Relaxed structures from a DFT study of C on O's site next to Ti on Zr's site in ZrO2 (P21/c); at a 3-fold site of O

They can include metastable forms, forms that only their symmetry keeps from distorting, and reference structures, such as a clean host or a free molecule. Many lattices were held, and may come from another functional. Learned potentials proposed many of the starting structures, and made any amorphous part.

A supercell with the defect (1 C, 47 O, 1 Ti and 23 Zr atoms, charge +2), relaxed in r2SCAN:
72
Lattice="-6.0151 5.2249 5.2704 -6.0151 -5.2249 5.2704 3.43 0 10.5114" pbc="T T T"
O -3.439 0.979 3.397
Zr -1.812 -0.235 3.742
Zr -4.697 -2.835 4.175
Zr -4.666 2.402 4.2
O -2.999 -1.717 4.505
O -1.132 1.279 5.16
O -5.785 -1.287 5.41
O -0.634 -1.278 5.35
O -5.79 3.954 5.398
O -3.879 1.673 6.049
O -3.897 -3.608 6.146
Zr -2.204 -2.395 6.381
Zr -2.17 2.781 6.403
Zr -5.111 0.21 6.795
Zr 0.061 0.192 6.763
O -3.403 -0.904 7.11
O -3.599 4.008 7.559
O -6.549 -3.898 7.811
O -6.7 1.322 7.773
O -1.516 1.332 7.787
O -6.23 -1.348 8.044
O -1.046 -1.34 7.987
O -6.333 3.861 7.971
O -9.488 0.932 8.687
O -4.325 0.943 8.691
O 0.819 0.878 8.661
O -4.317 -4.86 8.932
Zr -7.8 -0.226 9.022
Zr -2.632 -0.221 8.986
Zr 2.528 -0.212 8.965
C -3.989 4.166 8.985
Zr -5.62 2.394 9.349
Zr -5.56 -2.809 9.48
O -3.784 -1.842 9.639
O -9.068 -1.558 9.96
O -7.112 1.255 10.42
O -1.975 1.3 10.393
O -6.608 -1.313 10.64
O -1.502 -1.263 10.622
O -4.729 1.824 11.218
O -4.806 -3.458 11.35
O 0.393 1.701 11.28
Zr -3.052 -2.403 11.621
Zr -2.998 2.803 11.673
Zr -11.171 0.166 12.043
Zr -0.824 0.224 12.032
Zr -5.916 0.263 12.014
O -4.208 -0.839 12.288
O -4.209 4.349 12.268
O 0.838 -0.91 12.352
O -2.388 -3.879 13.025
O -7.554 1.329 13.036
O -2.386 1.363 13.038
O -7.036 -1.296 13.264
O -1.922 -1.339 13.288
O -1.903 3.884 13.278
O -5.188 0.927 13.89
Zr -3.486 -0.214 14.255
Ti -8.26 -0.133 14.329
Zr -6.378 -2.851 14.672
Zr -6.391 2.416 14.665
O -4.694 -1.69 14.996
O -4.68 3.508 14.961
O -2.828 -3.968 15.667
O -7.941 1.251 15.665
O -2.803 1.27 15.656
O -7.562 -1.273 15.857
O -5.627 1.682 16.55
Zr -3.917 -2.396 16.896
Zr -3.959 2.821 16.871
Zr -6.829 0.223 17.334
O -5.167 -0.967 17.684

A supercell with the defect (1 C, 47 O, 1 Ti and 23 Zr atoms, charge +2), relaxed in HSE06:
72
Lattice="-6.0151 5.2249 5.2704 -6.0151 -5.2249 5.2704 3.43 0 10.5114" pbc="T T T"
O -3.433 0.982 3.384
Zr -1.816 -0.238 3.74
Zr -4.694 -2.833 4.178
Zr -4.661 2.397 4.203
O -3.005 -1.705 4.519
O -1.125 1.28 5.159
O -5.798 -1.287 5.416
O -0.641 -1.278 5.353
O -5.798 3.957 5.401
O -3.871 1.661 6.034
O -3.891 -3.612 6.127
Zr -2.204 -2.392 6.379
Zr -2.173 2.774 6.4
Zr -5.109 0.213 6.798
Zr 0.065 0.194 6.766
O -3.412 -0.918 7.125
O -3.599 4.018 7.53
O -6.532 -3.885 7.812
O -6.689 1.328 7.769
O -1.506 1.331 7.784
O -6.248 -1.336 8.049
O -1.058 -1.337 7.993
O -6.339 3.866 7.973
O 0.83 0.896 8.643
O -9.487 0.942 8.674
O -4.318 0.956 8.671
C -3.98 4.171 8.936
Zr -7.812 -0.222 9.021
Zr -2.637 -0.222 8.983
Zr 2.524 -0.214 8.96
Zr -5.617 2.394 9.345
Zr -5.576 -2.79 9.493
O -3.804 -1.815 9.663
O -9.062 -1.569 9.955
O -7.1 1.255 10.414
O -1.962 1.297 10.393
O -6.621 -1.314 10.646
O -1.514 -1.264 10.628
O -4.719 1.817 11.2
O -4.796 -3.477 11.326
O 0.403 1.688 11.268
Zr -3.057 -2.4 11.619
Zr -2.998 2.793 11.684
Zr -11.174 0.178 12.033
Zr -0.817 0.222 12.034
Zr -5.913 0.269 12.018
O -4.222 -0.856 12.31
O -4.22 4.33 12.287
O 0.83 -0.924 12.369
O -2.38 -3.88 13.019
O -7.537 1.333 13.027
O -2.372 1.356 13.035
O -7.044 -1.3 13.27
O -1.935 -1.34 13.294
O -1.915 3.881 13.284
O -5.173 0.948 13.872
O -10.312 0.352 14.174
Zr -3.491 -0.218 14.255
Ti -8.265 -0.135 14.322
Zr -6.375 -2.852 14.677
Zr -6.387 2.415 14.668
O -4.708 -1.672 15.018
O -4.691 3.528 14.981
O -2.819 -3.964 15.662
O -7.926 1.257 15.66
O -2.793 1.271 15.651
O -7.589 -1.275 15.866
O -5.616 1.67 16.536
Zr -3.925 -2.387 16.898
Zr -3.961 2.826 16.869
Zr -6.83 0.228 17.334
O -5.178 -0.971 17.695

A supercell with the defect (1 C, 47 O, 1 Ti and 23 Zr atoms, charge +2), relaxed in PBEsol:
72
Lattice="-6.0151 5.2249 5.2704 -6.0151 -5.2249 5.2704 3.43 0 10.5114" pbc="T T T"
O -3.439 0.974 3.396
Zr -1.812 -0.244 3.741
Zr -4.702 -2.844 4.176
Zr -4.666 2.396 4.198
O -3.004 -1.717 4.508
O -1.131 1.277 5.164
O -0.637 -1.278 5.349
O -5.787 -1.285 5.41
O -5.791 3.957 5.394
O -3.876 1.673 6.047
O -3.896 -3.607 6.138
Zr -2.203 -2.39 6.378
Zr -2.166 2.784 6.402
Zr -5.111 0.218 6.795
Zr 0.057 0.197 6.763
O -3.408 -0.908 7.114
O -3.598 4.009 7.561
O -6.547 -3.893 7.814
O -6.698 1.325 7.771
O -1.513 1.332 7.788
O -6.232 -1.346 8.046
O -1.051 -1.341 7.987
O -6.329 3.865 7.968
O -9.485 0.931 8.685
O -4.32 0.948 8.684
O 0.824 0.882 8.656
O -4.316 -4.864 8.925
Zr -7.797 -0.231 9.023
Zr -2.631 -0.226 8.985
Zr 2.528 -0.219 8.962
C -3.997 4.164 8.976
Zr -5.62 2.387 9.346
Zr -5.566 -2.812 9.487
O -3.793 -1.832 9.651
O -9.062 -1.568 9.954
O -7.111 1.253 10.421
O -1.97 1.298 10.394
O -6.609 -1.314 10.643
O -1.505 -1.261 10.623
O -4.723 1.817 11.211
O -4.799 -3.465 11.345
O 0.397 1.701 11.279
Zr -3.05 -2.395 11.623
Zr -2.995 2.811 11.668
Zr -11.176 0.175 12.041
Zr -0.826 0.232 12.033
Zr -5.913 0.272 12.016
O -4.214 -0.845 12.299
O -4.217 4.341 12.277
O 0.834 -0.914 12.358
O -2.384 -3.879 13.024
O -7.549 1.33 13.035
O -2.383 1.365 13.036
O -7.035 -1.299 13.267
O -1.925 -1.341 13.288
O -1.905 3.883 13.276
O -5.181 0.932 13.887
Zr -3.483 -0.221 14.256
Ti -8.255 -0.136 14.326
Zr -6.378 -2.856 14.674
Zr -6.393 2.41 14.665
O -4.698 -1.686 15.003
O -4.686 3.513 14.967
O -2.829 -3.967 15.666
O -7.937 1.252 15.664
O -2.799 1.271 15.655
O -7.563 -1.27 15.858
O -5.623 1.683 16.547
Zr -3.914 -2.386 16.897
Zr -3.956 2.83 16.869
Zr -6.827 0.229 17.335
O -5.168 -0.964 17.687

A supercell with the defect (1 C, 47 O, 1 Ti and 23 Zr atoms, charge +2), relaxed in RPBE:
72
Lattice="-6.0151 5.2249 5.2704 -6.0151 -5.2249 5.2704 3.43 0 10.5114" pbc="T T T"
O -3.438 0.981 3.403
Zr -1.81 -0.237 3.74
Zr -4.7 -2.839 4.176
Zr -4.668 2.4 4.199
O -2.998 -1.72 4.494
O -1.141 1.279 5.16
O -0.627 -1.275 5.348
O -5.776 -1.286 5.408
O -5.782 3.957 5.397
O -3.881 1.68 6.061
O -3.897 -3.607 6.161
Zr -2.201 -2.392 6.381
Zr -2.163 2.785 6.402
Zr -5.113 0.214 6.795
Zr 0.061 0.195 6.759
O -3.398 -0.895 7.096
O -3.595 4.004 7.575
O -6.553 -3.897 7.814
O -6.71 1.322 7.772
O -1.525 1.329 7.789
O -6.218 -1.35 8.041
O -1.034 -1.345 7.981
O -6.326 3.86 7.969
O -9.489 0.928 8.696
O -4.33 0.93 8.711
O 0.811 0.858 8.678
O -4.325 -4.87 8.966
Zr -7.795 -0.23 9.021
Zr -2.629 -0.227 8.985
Zr 2.531 -0.218 8.966
C -3.998 4.148 9.01
Zr -5.62 2.391 9.352
Zr -5.556 -2.81 9.479
O -3.767 -1.87 9.616
O -9.069 -1.553 9.962
O -7.124 1.255 10.424
O -1.988 1.3 10.391
O -6.598 -1.308 10.633
O -1.49 -1.26 10.617
O -4.739 1.837 11.235
O 0.389 1.709 11.288
O -4.819 -3.432 11.376
Zr -3.048 -2.4 11.623
Zr -2.998 2.812 11.664
Zr -11.167 0.168 12.047
Zr -0.829 0.231 12.029
Zr -5.916 0.267 12.012
O -4.197 4.37 12.246
O 0.843 -0.9 12.335
O -4.191 -0.817 12.262
O -2.397 -3.876 13.03
O -7.57 1.326 13.038
O -2.395 1.368 13.039
O -7.023 -1.303 13.255
O -1.91 -1.34 13.284
O -1.893 3.883 13.274
O -5.198 0.909 13.905
Zr -3.482 -0.217 14.253
Ti -8.262 -0.141 14.333
Zr -6.378 -2.856 14.667
Zr -6.396 2.409 14.663
O -4.669 3.488 14.939
O -4.682 -1.706 14.975
O -2.836 -3.971 15.671
O -7.952 1.249 15.673
O -2.809 1.268 15.656
O -7.544 -1.275 15.855
O -5.632 1.689 16.561
Zr -3.912 -2.396 16.896
Zr -3.958 2.826 16.87
Zr -6.83 0.225 17.336
O -5.163 -0.965 17.674
